Relaxed point defects in VN3O10 (P21/c)

Each is one defect in a periodic cell, named by the atoms that it adds and removes. Nearby atoms may have rearranged, and its site needn't be the most stable one. Unless it was free, the lattice is the bulk crystal's, which may come from another functional.

One O vacancy (N24O79V8), loosely relaxed in r2SCAN+rVV10:
111
Lattice="-8.6622 0 -5.4273 2.226 0 -10.8354 0 -12.9681 0" pbc="T T T"
N -5.173 -8.191 -14.987
O -4.574 -3.561 -15.041
O -5.59 -5.434 -14.465
O -4.889 -0.422 -14.476
N -4.623 -4.585 -14.429
O -5.967 -7.849 -13.983
O -3.693 -5.003 -13.612
O -6.05 -10.551 -13.259
O -2.363 -2.215 -13.257
V -4.718 -6.647 -13.052
N -1.6 -1.587 -12.579
N -5.678 -11.222 -12.334
O -5.108 -2.88 -12.344
O -4.511 -11.712 -12.179
O -4.242 -8.486 -12.229
O -2.907 -6.833 -12.186
O -0.213 -5.251 -12.185
O -1.791 -0.351 -12.205
O -0.479 -2.022 -12.116
N -3.106 -8.063 -11.794
O -5.607 -6.148 -11.84
O -6.133 -1.007 -11.785
N -5.164 -1.854 -11.737
O -6.495 -11.549 -11.342
V 0.005 -0.183 -11.294
O 1.374 -4.086 -11.175
O -2.335 -8.691 -11.126
O -4.24 -1.43 -10.915
O -1.031 -11.508 -10.754
O -6.713 -8.901 -10.458
O -2.98 -4.263 -10.542
V -5.279 -12.756 -10.367
O 1.235 -1.39 -10.344
O 0.849 -11.938 -9.868
N -0.113 -11.084 -9.926
N -2.215 -4.885 -9.862
O 0.296 -6.779 -9.802
O -5.701 -3.599 -9.675
N -6.298 -8.216 -9.563
O -3.472 -12.573 -9.491
O -4.805 -10.917 -9.537
O -5.124 -7.722 -9.468
O -2.408 -6.117 -9.474
O -0.747 -1.235 -9.483
O -1.089 -4.45 -9.411
N 0.424 -1.728 -9.351
O -0.167 -10.054 -9.326
O -6.181 -0.283 -9.167
N -3.673 -11.345 -9.095
O -6.709 -5.465 -9.06
N -5.743 -4.613 -9.047
V -0.602 -6.288 -8.592
O -7.072 -7.88 -8.541
O -2.907 -10.722 -8.416
O 0.811 -2.416 -8.446
O -4.805 -5.019 -8.232
O -1.614 -7.946 -8.046
O -3.529 -2.246 -7.873
O 0.644 -5.085 -7.661
O -7.259 -10.536 -7.583
V -5.818 -6.66 -7.639
N -0.685 -8.363 -7.227
O 0.273 -7.503 -7.179
N -2.773 -1.616 -7.19
O -0.271 -12.662 -7.121
O -6.378 -2.965 -7.006
O -5.303 -8.489 -6.808
O -3.995 -6.812 -6.79
O -1.32 -5.245 -6.764
O -2.978 -0.386 -6.802
O -5.639 -11.783 -6.737
N -6.8 -11.248 -6.731
N -0.147 -4.754 -6.651
O -1.645 -2.039 -6.732
O -0.725 -9.392 -6.623
N -4.17 -8.042 -6.387
O -6.701 -6.157 -6.424
N -6.34 -1.952 -6.376
O -7.269 -1.058 -6.336
V -1.173 -0.192 -5.918
O -7.499 -11.574 -5.652
O -3.383 -8.651 -5.722
O 0.256 -4.071 -5.749
O -5.344 -1.593 -5.605
O -2.211 -11.519 -5.384
O -4.095 -4.265 -5.131
O -7.794 -8.888 -5.047
O 0.077 -1.388 -4.978
V -6.282 -12.94 -4.916
O -0.32 -11.933 -4.501
N -1.302 -11.101 -4.545
O -0.836 -6.802 -4.385
N -3.335 -4.891 -4.45
O -4.467 -12.626 -4.119
N -5.146 -11.534 -4.058
O -3.537 -6.121 -4.059
O -1.89 -1.233 -4.083
O -6.229 -7.693 -4.039
O -2.206 -4.464 -3.998
N -0.717 -1.727 -3.972
O -1.382 -10.089 -3.916
O -4.765 -10.495 -3.608
V -1.733 -6.307 -3.177
O -0.319 -2.419 -3.076
O -2.762 -7.957 -2.641
O -0.474 -5.112 -2.247
N -1.837 -8.387 -1.823
O -0.874 -7.534 -1.766
O -1.303 -12.658 -1.652
O -1.887 -9.422 -1.23
N -1.261 -4.769 -1.238

One O vacancy (N24O79V8, charge +1, atomic moments summing to 0.9 μB), loosely relaxed in r2SCAN+rVV10:
111
Lattice="-8.6622 0 -5.4273 2.226 0 -10.8354 0 -12.9681 0" pbc="T T T"
N -5.222 -8.36 -15.28
O -4.839 -3.599 -14.851
O -5.086 -0.249 -14.595
O -5.941 -8.05 -14.274
N -4.654 -4.644 -14.336
O -5.622 -5.528 -14.045
O -3.521 -5.159 -13.98
V -4.411 -6.921 -13.526
O -6.121 -10.545 -13.224
O -2.44 -2.266 -13.226
N -1.668 -1.634 -12.561
N -5.721 -11.238 -12.323
O -4.544 -11.718 -12.21
O -4.395 -8.435 -12.244
O -2.923 -6.89 -12.21
O -0.218 -5.263 -12.193
O -5.114 -2.957 -12.238
O -1.862 -0.4 -12.186
O -0.538 -2.065 -12.117
O 0.206 -9.343 -12.03
O -6.107 -1.041 -11.778
N -3.265 -8.051 -11.694
N -5.155 -1.899 -11.679
O -6.513 -11.578 -11.324
V -0.057 -0.222 -11.304
O 1.366 -4.161 -11.111
O -2.651 -8.652 -10.881
O -4.234 -1.464 -10.865
O -1.085 -11.537 -10.753
O -6.769 -8.841 -10.489
O -2.972 -4.259 -10.533
V -5.26 -12.764 -10.368
O 1.199 -1.417 -10.378
N -0.147 -11.107 -9.953
O 0.822 -11.951 -9.908
O 0.336 -6.722 -9.781
N -2.202 -4.87 -9.846
O -4.786 -10.913 -9.577
N -6.349 -8.138 -9.611
O -5.192 -7.583 -9.578
O -3.477 -12.586 -9.452
O -2.382 -6.113 -9.48
O -5.763 -3.468 -9.536
O -0.756 -1.248 -9.464
O -0.19 -10.066 -9.365
O -1.095 -4.42 -9.373
N 0.416 -1.739 -9.355
O -6.178 -0.279 -9.173
N -3.67 -11.346 -9.095
O -6.726 -5.391 -9.025
N -5.776 -4.518 -8.97
O -7.081 -7.841 -8.554
V -0.584 -6.263 -8.572
O 0.828 -2.415 -8.452
O -2.914 -10.711 -8.417
O -4.819 -4.954 -8.193
O -1.569 -7.94 -8.059
O -7.183 -10.589 -7.857
O -3.575 -2.213 -7.783
V -5.798 -6.627 -7.671
O 0.634 -5.064 -7.6
N -0.634 -8.367 -7.25
O 0.325 -7.501 -7.201
O -0.289 -12.659 -7.089
N -2.796 -1.589 -7.119
N -6.797 -11.272 -6.947
O -5.266 -8.483 -6.928
O -3.959 -6.805 -6.868
O -5.634 -11.774 -6.808
O -6.318 -3.008 -6.753
O -0.67 -9.4 -6.657
O -1.343 -5.257 -6.744
O -1.661 -2.023 -6.693
O -2.987 -0.359 -6.728
N -0.181 -4.75 -6.601
N -4.13 -8.043 -6.494
O -6.662 -6.179 -6.411
O -7.246 -1.044 -6.356
N -6.327 -1.936 -6.225
O -7.608 -11.582 -5.939
V -1.173 -0.185 -5.871
O -3.353 -8.666 -5.831
O 0.203 -4.077 -5.684
O -7.742 -8.968 -5.409
O -5.402 -1.511 -5.404
O -2.185 -11.494 -5.321
O -3.992 -4.217 -5.215
V -6.385 -12.772 -4.964
O 0.089 -1.385 -4.956
O -0.286 -11.929 -4.471
N -1.25 -11.077 -4.51
N -3.252 -4.851 -4.521
O -0.771 -6.784 -4.388
O -6.181 -7.799 -4.257
O -5.894 -10.918 -4.18
O -3.457 -6.098 -4.172
O -4.595 -12.598 -4.048
O -2.151 -4.427 -4.007
O -1.866 -1.235 -4.044
O -1.292 -10.047 -3.904
N -0.692 -1.723 -3.939
N -4.783 -11.361 -3.691
V -1.696 -6.276 -3.208
O -4.032 -10.729 -3.004
O -0.279 -2.409 -3.043
O -2.789 -7.891 -2.676
O -0.464 -5.108 -2.221
N -1.899 -8.339 -1.83
O -0.89 -7.54 -1.784
O -1.392 -12.686 -1.677
N -1.266 -4.797 -1.211

One O vacancy (N24O79V8, charge +2), loosely relaxed in r2SCAN+rVV10:
111
Lattice="-8.6622 0 -5.4273 2.226 0 -10.8354 0 -12.9681 0" pbc="T T T"
N -5.199 -8.224 -14.985
O -4.585 -3.568 -15.036
O -5.578 -5.459 -14.476
O -4.895 -0.363 -14.496
N -4.623 -4.592 -14.427
O -5.975 -7.865 -13.996
O -3.696 -4.998 -13.6
O -6.073 -10.541 -13.262
O -2.37 -2.205 -13.268
V -4.714 -6.64 -13.045
N -1.612 -1.58 -12.585
N -5.695 -11.212 -12.33
O -4.234 -8.481 -12.253
O -5.111 -2.873 -12.335
O -4.519 -11.683 -12.205
O -2.906 -6.819 -12.183
O -0.182 -5.214 -12.155
O -1.796 -0.333 -12.233
O -0.502 -2.016 -12.096
N -3.099 -8.054 -11.804
O -5.616 -6.155 -11.846
O -6.117 -0.988 -11.776
N -5.158 -1.852 -11.723
O -6.493 -11.536 -11.344
V -0.01 -0.181 -11.302
O 1.416 -4.064 -11.168
O -2.332 -8.687 -11.141
O -4.237 -1.442 -10.89
O -1.037 -11.502 -10.776
O -6.756 -8.931 -10.465
O -2.984 -4.267 -10.523
V -5.261 -12.762 -10.357
O 1.235 -1.407 -10.342
O 0.829 -11.962 -9.87
N -0.122 -11.092 -9.934
O 0.301 -6.781 -9.806
N -2.222 -4.893 -9.848
O -5.71 -3.611 -9.676
N -6.333 -8.24 -9.57
O -3.458 -12.584 -9.489
O -4.792 -10.928 -9.547
O -5.157 -7.759 -9.505
O -2.411 -6.131 -9.471
O -0.729 -1.269 -9.454
O -1.095 -4.462 -9.386
O -0.168 -10.065 -9.331
N 0.447 -1.742 -9.35
O -6.166 -0.272 -9.151
N -3.656 -11.351 -9.102
O -6.699 -5.492 -9.071
N -5.742 -4.626 -9.052
O -7.084 -7.903 -8.551
V -0.604 -6.301 -8.605
O -2.892 -10.724 -8.43
O 0.846 -2.427 -8.439
O -4.805 -5.021 -8.229
O -1.613 -7.954 -8.059
O -3.533 -2.246 -7.841
O 0.657 -5.068 -7.654
O -7.301 -10.498 -7.579
V -5.814 -6.656 -7.636
N -0.688 -8.359 -7.229
O 0.261 -7.485 -7.176
N -2.775 -1.614 -7.167
O -0.266 -12.66 -7.119
O -6.363 -2.989 -7.004
O -5.297 -8.485 -6.838
O -3.991 -6.806 -6.797
O -2.98 -0.379 -6.785
O -5.659 -11.69 -6.701
N -6.846 -11.214 -6.731
O -1.287 -5.209 -6.732
O -1.643 -2.032 -6.71
O -0.723 -9.385 -6.622
N -0.109 -4.735 -6.648
N -4.164 -8.04 -6.405
O -6.705 -6.165 -6.431
N -6.338 -1.979 -6.378
O -7.271 -1.079 -6.355
V -1.17 -0.186 -5.926
O -7.563 -11.618 -5.695
O -3.382 -8.655 -5.741
O 0.301 -4.05 -5.741
O -5.362 -1.604 -5.585
O -2.213 -11.527 -5.367
O -4.103 -4.268 -5.112
V -6.328 -12.947 -4.969
O -7.818 -8.941 -5.039
O 0.08 -1.4 -4.961
O -0.318 -11.945 -4.497
N -1.297 -11.108 -4.531
O -0.828 -6.8 -4.389
N -3.344 -4.898 -4.437
O -4.484 -12.59 -4.136
N -5.091 -11.48 -4.084
O -6.25 -7.74 -4.062
O -3.54 -6.134 -4.058
O -1.868 -1.255 -4.055
O -2.214 -4.473 -3.977
N -0.693 -1.738 -3.959
O -1.374 -10.098 -3.902
O -4.742 -10.43 -3.651
V -1.733 -6.313 -3.189
O -0.292 -2.429 -3.054
O -2.759 -7.964 -2.652
O -0.462 -5.092 -2.242
N -1.835 -8.377 -1.823
O -0.882 -7.509 -1.761
O -1.31 -12.667 -1.655
O -1.876 -9.41 -1.229
N -1.226 -4.748 -1.236

One interstitial H atom (HN24O80V8, charge +1), loosely relaxed in r2SCAN+rVV10:
113
Lattice="-8.6622 0 -5.4273 2.226 0 -10.8354 0 -12.9681 0" pbc="T T T"
N -5.154 -8.166 -15.104
O -4.678 -3.504 -15
O -5.095 -0.269 -14.596
O -5.62 -5.444 -14.523
N -4.689 -4.558 -14.438
O -5.949 -7.88 -14.084
H -4.966 -10.641 -13.97
O -3.752 -4.968 -13.624
O -5.816 -10.616 -13.348
O -2.415 -2.268 -13.268
V -4.735 -6.651 -13.123
N -1.652 -1.632 -12.599
O -4.181 -8.505 -12.372
N -5.486 -11.317 -12.316
O -4.344 -11.781 -12.181
O -2.94 -6.788 -12.194
O -0.201 -5.236 -12.204
O -5.088 -2.934 -12.228
O -0.51 -2.034 -12.171
O -1.88 -0.404 -12.2
N -3.09 -8.034 -11.856
O -5.658 -6.214 -11.917
O -6.031 -0.995 -11.738
N -5.118 -1.914 -11.625
O -6.372 -11.537 -11.452
V -0.067 -0.189 -11.342
O -2.332 -8.651 -11.165
O 1.391 -4.057 -11.216
O -1.136 -11.546 -10.749
O -4.238 -1.534 -10.733
O -6.606 -8.964 -10.578
O -3.003 -4.231 -10.528
O 1.216 -1.359 -10.425
V -5.239 -12.84 -10.258
N -0.197 -11.094 -9.958
O 0.799 -11.911 -9.945
N -2.229 -4.86 -9.863
O 0.268 -6.783 -9.827
N -6.242 -8.253 -9.676
O -4.755 -10.996 -9.561
O -5.085 -7.731 -9.553
O -5.788 -3.56 -9.589
O -2.427 -6.089 -9.471
O -0.74 -1.249 -9.511
O -1.091 -4.436 -9.434
N 0.446 -1.707 -9.4
O -3.484 -12.685 -9.317
O -0.261 -10.072 -9.344
O -6.727 -5.505 -9.135
O -6.216 -0.303 -9.103
N -3.661 -11.427 -9.007
N -5.801 -4.618 -9.031
O -7.059 -7.936 -8.688
V -0.612 -6.273 -8.61
O 0.881 -2.363 -8.494
O -2.928 -10.783 -8.325
O -4.869 -5.027 -8.213
O -1.638 -7.919 -8.039
O -7.253 -10.567 -7.835
V -5.859 -6.707 -7.713
O 0.648 -5.073 -7.693
O -3.533 -2.267 -7.742
N -0.701 -8.346 -7.237
O 0.271 -7.502 -7.208
O -0.268 -12.639 -7.137
N -2.748 -1.631 -7.099
N -6.874 -11.239 -6.921
O -5.332 -8.544 -6.917
O -4.066 -6.842 -6.788
O -1.307 -5.223 -6.779
O -6.214 -2.973 -6.85
O -5.686 -11.68 -6.733
N -0.133 -4.736 -6.674
O -1.585 -2.03 -6.722
O -2.961 -0.408 -6.682
O -0.745 -9.377 -6.632
O -6.795 -6.249 -6.525
N -4.232 -8.082 -6.423
O -7.246 -1.07 -6.387
N -6.281 -1.929 -6.288
O -7.7 -11.637 -5.959
V -1.12 -0.189 -5.9
O 0.283 -4.055 -5.776
O -3.472 -8.694 -5.728
O -5.383 -1.464 -5.455
O -2.163 -11.537 -5.302
O -7.766 -8.882 -5.16
O -4.126 -4.223 -5.103
V -6.441 -12.8 -5.011
O 0.168 -1.372 -5.001
O -0.219 -11.909 -4.533
N -1.216 -11.087 -4.523
O -0.867 -6.8 -4.421
N -3.355 -4.86 -4.444
O -6.224 -7.644 -4.17
O -4.638 -12.483 -4.119
O -6.08 -10.917 -4.094
O -3.558 -6.09 -4.054
O -1.782 -1.246 -4.07
O -2.211 -4.447 -4.018
N -0.604 -1.728 -3.979
O -1.275 -10.07 -3.903
N -4.89 -11.307 -3.659
V -1.739 -6.291 -3.205
O -0.178 -2.416 -3.093
O -4.178 -10.653 -2.965
O -2.774 -7.934 -2.64
O -0.476 -5.098 -2.288
N -1.838 -8.365 -1.835
O -0.864 -7.526 -1.804
O -1.437 -12.632 -1.725
N -1.252 -4.749 -1.27
O -1.891 -9.395 -1.231

One interstitial H atom (HN24O80V8, charge -1), loosely relaxed in r2SCAN+rVV10:
113
Lattice="-8.6622 0 -5.4273 2.226 0 -10.8354 0 -12.9681 0" pbc="T T T"
N -5.214 -8.217 -14.993
O -4.644 -3.574 -14.957
O -5.129 -0.164 -14.719
O -5.632 -5.478 -14.433
N -4.674 -4.617 -14.382
O -5.998 -7.896 -13.973
O -3.728 -5.055 -13.59
O -5.894 -10.561 -13.411
O -2.558 -2.141 -13.192
V -4.75 -6.7 -13.04
N -5.539 -11.244 -12.486
N -1.764 -1.55 -12.51
O -4.36 -11.69 -12.29
O -4.254 -8.535 -12.224
O -2.941 -6.864 -12.151
O -0.247 -5.305 -12.188
O -4.968 -3.056 -12.162
O -0.656 -2.023 -12.078
O -1.913 -0.311 -12.121
O 0.286 -9.447 -12.014
O -5.801 -1.023 -12.027
N -3.134 -8.096 -11.763
O -5.641 -6.209 -11.828
N -4.982 -1.952 -11.699
O -6.396 -11.616 -11.555
V -0.073 -0.19 -11.29
O 1.357 -4.175 -11.168
O -2.373 -8.715 -11.076
O -4.175 -1.531 -10.761
O -1.079 -11.531 -10.63
V -5.199 -12.766 -10.492
O -6.722 -8.891 -10.51
O -2.999 -4.28 -10.498
O 1.244 -1.41 -10.483
O 0.871 -11.954 -9.904
N -0.103 -11.115 -9.869
O 0.27 -6.813 -9.776
N -2.229 -4.9 -9.823
O -4.804 -10.909 -9.696
N -6.324 -8.222 -9.598
O -5.149 -7.735 -9.467
O -5.768 -3.565 -9.548
O -0.666 -1.3 -9.476
O -3.498 -12.562 -9.416
O -2.434 -6.128 -9.422
O -1.094 -4.476 -9.394
N 0.507 -1.791 -9.444
O -6.229 -0.264 -9.387
O -0.118 -10.089 -9.255
N -3.725 -11.314 -9.112
O -6.749 -5.475 -9.034
N -5.797 -4.607 -8.97
O -7.118 -7.893 -8.588
V -0.62 -6.315 -8.563
O 0.96 -2.519 -8.601
O -3.036 -10.645 -8.4
O -4.862 -5.04 -8.165
O -1.663 -7.947 -8.004
O -7.14 -10.558 -7.945
O -3.769 -2.263 -7.694
V -5.88 -6.699 -7.633
O 0.614 -5.107 -7.618
O -0.766 -12.344 -7.393
N -0.742 -8.374 -7.177
O 0.235 -7.529 -7.146
N -2.928 -1.621 -7.096
N -6.763 -11.244 -7.034
O -5.609 -11.779 -6.918
O -1.715 -2.007 -6.921
O -5.386 -8.545 -6.831
O -4.069 -6.876 -6.758
O -1.363 -5.252 -6.753
O -6.41 -3.004 -6.822
O -0.806 -9.387 -6.555
N -0.193 -4.756 -6.624
O -3.14 -0.467 -6.573
O -7.225 -0.979 -6.488
N -4.262 -8.111 -6.373
O -6.777 -6.221 -6.42
N -6.377 -1.932 -6.295
O -7.563 -11.527 -6.021
V -1.082 -0.185 -6.046
O 0.419 -1.081 -5.868
O -3.499 -8.733 -5.692
O 0.195 -4.065 -5.724
O -5.479 -1.562 -5.426
V -6.359 -12.755 -5.053
O -2.229 -11.603 -5.134
O -7.851 -8.88 -5.07
O -4.173 -4.321 -5.085
H 0.349 -1.592 -4.978
O -0.155 -11.816 -4.714
N -1.215 -11.123 -4.503
O -0.9 -6.86 -4.407
N -3.397 -4.946 -4.421
O -5.778 -10.92 -4.312
O -1.641 -1.203 -4.174
O -4.621 -12.682 -4.034
O -6.263 -7.733 -4.041
O -3.597 -6.18 -4.027
O -2.261 -4.525 -3.994
O -1.255 -10.132 -3.81
N -4.742 -11.423 -3.723
N -0.612 -1.867 -3.734
V -1.776 -6.366 -3.181
O -4.01 -10.827 -2.99
O -2.814 -8.005 -2.613
O -0.71 -2.408 -2.647
O -0.511 -5.179 -2.257
N -1.882 -8.434 -1.803
O -0.903 -7.594 -1.783
O -1.461 -12.639 -1.691
N -1.288 -4.836 -1.241

One interstitial H atom (HN24O80V8, atomic moments summing to 0.9 μB), loosely relaxed in r2SCAN+rVV10:
113
Lattice="-8.6622 0 -5.4273 2.226 0 -10.8354 0 -12.9681 0" pbc="T T T"
O -5.841 -8.904 -15.745
O -4.603 -3.573 -15.046
N -5.391 -8.193 -14.891
O -5.027 -0.288 -14.579
O -5.655 -5.4 -14.384
N -4.655 -4.585 -14.419
O -6.074 -7.845 -13.829
O -3.69 -5.033 -13.653
O -2.392 -2.226 -13.292
O -6.136 -10.552 -13.199
V -4.734 -6.628 -13.005
N -1.627 -1.611 -12.605
N -5.72 -11.232 -12.3
O -5.094 -2.898 -12.338
O -4.541 -11.711 -12.195
O -4.258 -8.478 -12.231
O -2.885 -6.853 -12.239
O -0.259 -5.298 -12.168
O -1.815 -0.378 -12.219
O -0.51 -2.058 -12.144
N -3.094 -8.079 -11.841
O -5.546 -6.082 -11.76
O -6.112 -1.024 -11.77
N -5.141 -1.869 -11.734
O -6.501 -11.574 -11.287
V -0.013 -0.221 -11.328
O -2.316 -8.728 -11.205
O 1.293 -4.117 -11.121
O -4.207 -1.443 -10.927
O -1.027 -11.533 -10.787
O -2.935 -4.319 -10.623
O -6.736 -8.895 -10.477
V -5.237 -12.77 -10.367
O 1.228 -1.426 -10.39
N -0.094 -11.11 -9.975
O 0.864 -11.969 -9.918
N -2.192 -4.927 -9.908
O 0.362 -6.747 -9.753
N -6.324 -8.207 -9.583
O -2.361 -6.174 -9.558
O -5.663 -3.528 -9.629
O -3.43 -12.589 -9.499
O -4.762 -10.929 -9.546
O -5.136 -7.714 -9.5
O -0.734 -1.254 -9.496
O -0.133 -10.071 -9.388
O -1.113 -4.46 -9.38
N 0.436 -1.751 -9.377
O -6.121 -0.3 -9.151
N -3.629 -11.36 -9.107
N -5.706 -4.558 -9.019
O -6.724 -5.325 -8.909
O -7.062 -7.856 -8.56
V -0.604 -6.298 -8.578
O 0.836 -2.43 -8.472
O -2.862 -10.736 -8.432
O -4.686 -5.057 -8.357
O -1.568 -8.013 -8.133
O -3.495 -2.226 -7.87
O -7.211 -10.52 -7.79
V -5.685 -6.675 -7.724
O 0.609 -5.088 -7.609
N -0.671 -8.404 -7.268
N -2.733 -1.61 -7.182
O -0.218 -12.695 -7.107
O 0.233 -7.496 -7.132
N -6.812 -11.213 -6.893
O -3.849 -6.921 -6.937
O -6.196 -2.889 -6.92
O -5.641 -11.706 -6.776
O -1.37 -5.274 -6.751
O -2.923 -0.377 -6.795
O -0.69 -9.454 -6.7
O -5.299 -8.469 -6.727
O -1.613 -2.053 -6.722
N -0.202 -4.777 -6.609
N -4.106 -8.096 -6.425
O -7.221 -1.014 -6.363
O -6.636 -6.133 -6.327
N -6.25 -1.862 -6.316
O -7.606 -11.555 -5.888
V -1.124 -0.216 -5.901
O -3.326 -8.725 -5.76
O 0.183 -4.109 -5.688
H -6.516 -6.708 -5.527
O -5.326 -1.434 -5.495
O -2.139 -11.527 -5.364
O -4.09 -4.294 -5.18
V -6.359 -12.758 -4.953
O 0.116 -1.419 -4.962
O -0.251 -11.962 -4.491
N -1.209 -11.103 -4.548
N -3.338 -4.909 -4.481
O -0.797 -6.758 -4.366
O -4.556 -12.568 -4.077
O -5.895 -10.912 -4.133
O -6.436 -7.662 -4.072
O -3.516 -6.156 -4.131
O -1.853 -1.251 -4.077
O -1.25 -10.068 -3.956
O -2.245 -4.455 -3.972
N -0.681 -1.746 -3.954
N -4.762 -11.339 -3.689
V -1.735 -6.295 -3.178
O -4 -10.709 -3.013
O -0.285 -2.425 -3.047
O -2.73 -7.973 -2.676
O -0.52 -5.09 -2.214
N -1.809 -8.393 -1.849
O -0.863 -7.525 -1.764
O -1.334 -12.698 -1.697
O -1.85 -9.437 -1.27
N -1.319 -4.789 -1.204

One interstitial H atom (HN24O80V8, charge +1), loosely relaxed in HSE06:
113
Lattice="-8.6622 0 -5.4273 2.226 0 -10.8354 0 -12.9681 0" pbc="T T T"
N -5.15 -8.147 -15.109
O -4.66 -3.493 -14.959
O -5.073 -0.285 -14.624
O -5.581 -5.427 -14.523
N -4.668 -4.545 -14.414
O -5.928 -7.848 -14.101
H -5.024 -10.62 -13.965
O -3.75 -4.956 -13.602
O -5.849 -10.617 -13.356
O -2.419 -2.251 -13.236
V -4.712 -6.644 -13.138
N -1.655 -1.623 -12.577
O -4.19 -8.484 -12.384
N -5.511 -11.312 -12.333
O -4.378 -11.761 -12.207
O -2.945 -6.799 -12.199
O -0.172 -5.207 -12.196
O -5.126 -2.921 -12.202
O -0.519 -2.022 -12.168
O -1.876 -0.412 -12.176
O -5.627 -6.213 -11.955
N -3.106 -8.033 -11.87
O -6.041 -0.986 -11.742
N -5.151 -1.906 -11.611
O -6.38 -11.536 -11.475
V -0.073 -0.199 -11.324
O -2.362 -8.656 -11.189
O 1.425 -4.054 -11.235
O -1.115 -11.551 -10.746
O -4.287 -1.534 -10.721
O -6.634 -8.957 -10.566
O -2.982 -4.237 -10.499
O 1.217 -1.363 -10.436
V -5.26 -12.832 -10.277
N -0.192 -11.112 -9.955
O 0.787 -11.928 -9.931
O 0.249 -6.778 -9.79
N -2.214 -4.865 -9.844
N -6.254 -8.254 -9.677
O -4.787 -11.004 -9.58
O -5.101 -7.754 -9.569
O -5.787 -3.558 -9.552
O -2.414 -6.081 -9.46
O -0.703 -1.283 -9.501
O -1.086 -4.45 -9.423
N 0.477 -1.724 -9.416
O -3.527 -12.67 -9.33
O -0.254 -10.098 -9.347
O -6.698 -5.501 -9.137
O -6.222 -0.286 -9.14
N -3.699 -11.421 -9.036
N -5.79 -4.616 -9.016
O -7.045 -7.924 -8.693
V -0.62 -6.275 -8.596
O 0.926 -2.38 -8.528
O -2.972 -10.773 -8.37
O -4.872 -5.025 -8.207
O -1.633 -7.919 -8.048
O -7.297 -10.577 -7.795
O -3.499 -2.27 -7.751
V -5.837 -6.713 -7.732
O 0.648 -5.092 -7.697
N -0.714 -8.341 -7.247
O 0.247 -7.505 -7.202
O -0.275 -12.657 -7.095
N -2.725 -1.636 -7.111
N -6.901 -11.248 -6.9
O -5.332 -8.533 -6.928
O -4.072 -6.853 -6.791
O -1.277 -5.202 -6.774
O -6.211 -2.965 -6.814
O -5.719 -11.679 -6.746
O -0.763 -9.366 -6.651
N -0.107 -4.736 -6.689
O -1.578 -2.029 -6.726
O -2.94 -0.426 -6.707
O -6.761 -6.252 -6.568
N -4.244 -8.08 -6.435
O -7.218 -1.069 -6.383
N -6.269 -1.922 -6.268
O -7.694 -11.645 -5.934
V -1.13 -0.202 -5.89
O 0.321 -4.053 -5.81
O -3.496 -8.692 -5.744
O -5.381 -1.464 -5.444
O -2.162 -11.554 -5.319
O -7.766 -8.861 -5.152
O -4.104 -4.237 -5.077
V -6.425 -12.801 -5.006
O 0.163 -1.369 -5.001
O -0.25 -11.92 -4.522
N -1.238 -11.109 -4.533
O -0.871 -6.785 -4.382
N -3.335 -4.869 -4.428
O -6.229 -7.636 -4.182
O -4.641 -12.488 -4.117
O -6.069 -10.938 -4.095
O -1.759 -1.273 -4.073
O -3.536 -6.085 -4.044
O -2.203 -4.457 -4.012
N -0.587 -1.735 -3.99
O -1.308 -10.1 -3.92
N -4.897 -11.318 -3.674
V -1.737 -6.284 -3.187
O -0.155 -2.415 -3.114
O -4.188 -10.667 -2.987
O -2.751 -7.928 -2.638
O -0.472 -5.1 -2.282
N -1.833 -8.347 -1.832
O -0.874 -7.511 -1.787
O -1.456 -12.645 -1.691
N -1.228 -4.74 -1.276
O -1.887 -9.368 -1.231
